Relaxed surfaces of ScSb3Te6 (R-3m)

Miller indices refer to the conventional cell with roughly a = 8.6 Å, c = 33.0 Å. A slab's termination, or an adsorbate's site, needn't be the most stable one. Unless it was free, the lattice is the bulk crystal's, which may come from another functional.

A (0001) slab (6 Sb, 2 Sc and 12 Te atoms), relaxed in r2SCAN+D4:
20
Lattice="8.4943 0 0 -4.2471 7.3563 0 0 0 22.3765" pbc="T T F"
Te 0 0 7.445
Te 4.247 0.129 7.631
Te 2.236 3.613 7.631
Te 6.259 3.613 7.631
Sb 0 2.467 9.154
Sb -2.111 6.123 9.154
Sb 2.111 6.123 9.154
Sc 4.247 2.452 9.433
Te 2.124 1.226 11.188
Te 6.371 1.226 11.188
Te 0 4.904 11.188
Te 4.247 4.904 11.188
Sc 0 0 12.943
Sb -2.111 3.685 13.222
Sb 2.111 3.685 13.222
Sb 0 7.342 13.222
Te 0 2.323 14.746
Te -2.236 6.195 14.746
Te 2.236 6.195 14.746
Te 4.247 2.452 14.931
